Relaxed structures: P63/m Nb3Te4(10-10) on Fm-3m NdN(100)

1 cell of Nb3Te4(10-10) on 3 of NdN(100), with [0001] along [011]; the film is strained by +1.5% and −0.3% in the plane and −0.6% along its normal. The learned potential PET-MAD placed the film on the substrate, for up to three pairs of terminations. DFT then relaxed up to 6 Å on each side of the interface, with the rest of the substrate held and the rest of the film rigid, and the same atoms of each slab alone.

The interface (27 N, 12 Nb, 27 Nd and 16 Te atoms), relaxed in r2SCAN+rVV10:
82
Lattice="3.6376 0 0 0 10.913 0 0 0 53.76" pbc="T T F"
Nd 0.002 0.001 6.922
Nd 0.002 3.639 6.922
Nd 0.002 7.277 6.922
N 1.816 1.813 7.04
N 1.816 5.45 7.04
N 1.816 9.088 7.04
N 3.636 0.002 9.416
N 3.636 3.64 9.416
N 3.636 7.277 9.416
Nd 1.82 1.819 9.517
Nd 1.82 5.456 9.517
Nd 1.82 9.094 9.517
Nd 0 0 12.178
N 1.819 1.819 12.178
Nd 0 3.638 12.178
N 1.819 5.457 12.178
Nd 0 7.275 12.178
N 1.819 9.094 12.178
N 0 0 14.75
Nd 1.819 1.819 14.75
N 0 3.638 14.75
Nd 1.819 5.457 14.75
N 0 7.275 14.75
Nd 1.819 9.094 14.75
Nd 0 0 17.323
N 1.819 1.819 17.323
Nd 0 3.638 17.323
N 1.819 5.457 17.323
Nd 0 7.275 17.323
N 1.819 9.094 17.323
N 0 0 19.895
Nd 1.819 1.819 19.895
N 0 3.638 19.895
Nd 1.819 5.457 19.895
N 0 7.275 19.895
Nd 1.819 9.094 19.895
Nd 0 0 22.467
N 1.819 1.819 22.467
Nd 0 3.638 22.467
N 1.819 5.457 22.467
Nd 0 7.275 22.467
N 1.819 9.094 22.467
Nd 1.82 1.818 25.043
Nd 1.819 5.469 25.019
Nd 1.819 9.093 25.005
N 0 7.256 25.087
N 0.001 0.04 25.157
N 0.001 3.598 25.167
N 1.821 9.029 27.36
N 1.821 5.466 27.452
Nd 3.637 7.277 27.54
Nd 0.002 3.8 27.605
Nd 0.002 10.729 27.629
N 1.821 1.858 27.887
Nb 1.823 1.776 29.829
Te 1.824 9.966 30.412
Te 0.004 3.433 31.124
Nb 0.005 0.624 31.8
Te 0.007 8.973 33.364
Te 1.824 1.397 33.887
Te 1.825 5.663 33.904
Nb 0.006 3.625 34.401
Nb 1.826 8.395 35.365
Nb 0.004 10.711 35.529
Nb 1.825 4.59 36.496
Te 0.005 2.537 36.969
Te 0.005 6.816 36.977
Te 1.824 10.142 37.558
Nb 1.826 7.496 39.123
Te 1.823 4.713 39.478
Te 0.006 8.932 40.664
Nb 0.005 6.15 41.021
Te 0.008 3.63 42.682
Te 1.827 0.37 42.975
Te 1.827 6.964 43.158
Nb 0.007 9.216 43.575
Nb 1.825 2.961 44.685
Nb 0.006 5.434 44.78
Nb 1.823 10.339 45.534
Te 0.006 8.335 46.261
Te 0.009 1.469 46.435
Te 1.825 4.812 46.751

The strained slab of P63/m Nb3Te4(10-10) alone (12 Nb and 16 Te atoms), relaxed in r2SCAN+rVV10:
28
Lattice="3.6376 0 0 0 10.913 0 0 0 30.24" pbc="T T F"
Nb 1.836 1.81 6.735
Te 1.837 10.044 6.742
Te 0.018 3.395 8.056
Nb 0.018 0.552 8.379
Te 0.018 8.905 10.034
Te 1.836 1.289 10.595
Te 1.836 5.592 10.614
Nb 0.017 3.537 11.097
Nb 1.838 8.32 12.059
Nb 0.016 10.636 12.224
Nb 1.837 4.515 13.19
Te 0.017 2.463 13.663
Te 0.017 6.742 13.672
Te 1.835 10.068 14.252
Nb 1.838 7.422 15.817
Te 1.835 4.638 16.172
Te 0.018 8.857 17.358
Nb 0.017 6.075 17.715
Te 0.019 3.555 19.377
Te 1.839 0.295 19.669
Te 1.839 6.889 19.852
Nb 0.019 9.142 20.27
Nb 1.837 2.886 21.379
Nb 0.018 5.359 21.474
Nb 1.835 10.264 22.228
Te 0.018 8.26 22.955
Te 0.021 1.394 23.13
Te 1.837 4.737 23.445

The interface (27 N, 12 Nb, 27 Nd and 16 Te atoms), relaxed in r2SCAN+rVV10:
82
Lattice="3.6376 0 0 0 10.913 0 0 0 53.76" pbc="T T F"
Nd 0.002 0.001 6.635
Nd 0.002 3.639 6.635
Nd 0.002 7.277 6.635
N 1.816 1.813 6.753
N 1.816 5.45 6.753
N 1.816 9.088 6.753
N 3.636 0.002 9.129
N 3.636 3.64 9.129
N 3.636 7.277 9.129
Nd 1.82 1.819 9.231
Nd 1.82 5.456 9.231
Nd 1.82 9.094 9.231
Nd 0 0 11.891
N 1.819 1.819 11.891
Nd 0 3.638 11.891
N 1.819 5.457 11.891
Nd 0 7.275 11.891
N 1.819 9.094 11.891
N 0 0 14.464
Nd 1.819 1.819 14.464
N 0 3.638 14.464
Nd 1.819 5.457 14.464
N 0 7.275 14.464
Nd 1.819 9.094 14.464
Nd 0 0 17.036
N 1.819 1.819 17.036
Nd 0 3.638 17.036
N 1.819 5.457 17.036
Nd 0 7.275 17.036
N 1.819 9.094 17.036
N 0 0 19.608
Nd 1.819 1.819 19.608
N 0 3.638 19.608
Nd 1.819 5.457 19.608
N 0 7.275 19.608
Nd 1.819 9.094 19.608
Nd 0 0 22.18
N 1.819 1.819 22.18
Nd 0 3.638 22.18
N 1.819 5.457 22.18
Nd 0 7.275 22.18
N 1.819 9.094 22.18
N 3.637 0.013 24.782
Nd 1.818 1.818 24.792
N 0 3.639 24.807
Nd 1.818 5.458 24.786
N 3.636 7.279 24.806
Nd 1.817 9.098 24.778
N 1.823 1.852 27.209
N 1.823 5.473 27.172
N 1.825 9.148 27.151
Nd 0 3.644 27.345
Nd 3.632 7.273 27.337
Nd 3.634 10.902 27.343
Te 1.802 7.5 30.371
Te 3.622 10.786 30.745
Te 3.621 4.016 30.834
Nb 1.803 1.983 31.489
Nb 3.621 6.847 32.337
Nb 1.802 9.284 32.483
Nb 3.621 3.035 33.497
Te 1.802 5.3 33.947
Te 1.802 0.974 34.047
Te 3.621 8.599 34.485
Nb 3.622 6.052 36.091
Te 3.619 3.269 36.446
Te 1.802 7.488 37.632
Nb 1.802 4.706 37.989
Te 1.803 2.055 39.561
Te 3.621 5.384 40.134
Te 3.623 9.66 40.15
Nb 1.802 7.606 40.624
Nb 3.622 1.494 41.588
Nb 1.8 3.81 41.752
Nb 3.618 8.584 42.721
Te 1.8 6.531 43.207
Te 1.803 10.818 43.193
Te 3.618 3.228 43.772
Nb 3.622 0.614 45.369
Te 3.621 8.653 45.762
Te 1.799 2.086 47.008
Nb 1.804 10.324 47.016

The strained slab of P63/m Nb3Te4(10-10) alone (12 Nb and 16 Te atoms), relaxed in r2SCAN+rVV10:
28
Lattice="3.6376 0 0 0 10.913 0 0 0 30.24" pbc="T T F"
Te 1.8 7.534 6.72
Te 3.618 10.818 7.128
Te 3.618 3.975 7.309
Nb 1.8 1.955 7.999
Nb 3.619 6.829 8.702
Nb 1.8 9.307 8.842
Nb 3.618 3.043 9.981
Te 1.8 5.318 10.37
Te 1.799 0.961 10.548
Te 3.619 8.578 10.844
Nb 3.619 6.093 12.525
Te 3.617 3.31 12.88
Te 1.799 7.529 14.066
Nb 1.799 4.747 14.423
Te 1.8 2.096 15.995
Te 3.619 5.425 16.568
Te 3.62 9.701 16.584
Nb 1.8 7.647 17.058
Nb 3.619 1.535 18.022
Nb 1.797 3.851 18.186
Nb 3.616 8.625 19.155
Te 1.798 6.572 19.641
Te 1.8 10.859 19.627
Te 3.615 3.269 20.206
Nb 3.619 0.654 21.803
Te 3.618 8.694 22.196
Te 1.797 2.127 23.442
Nb 1.802 10.365 23.45
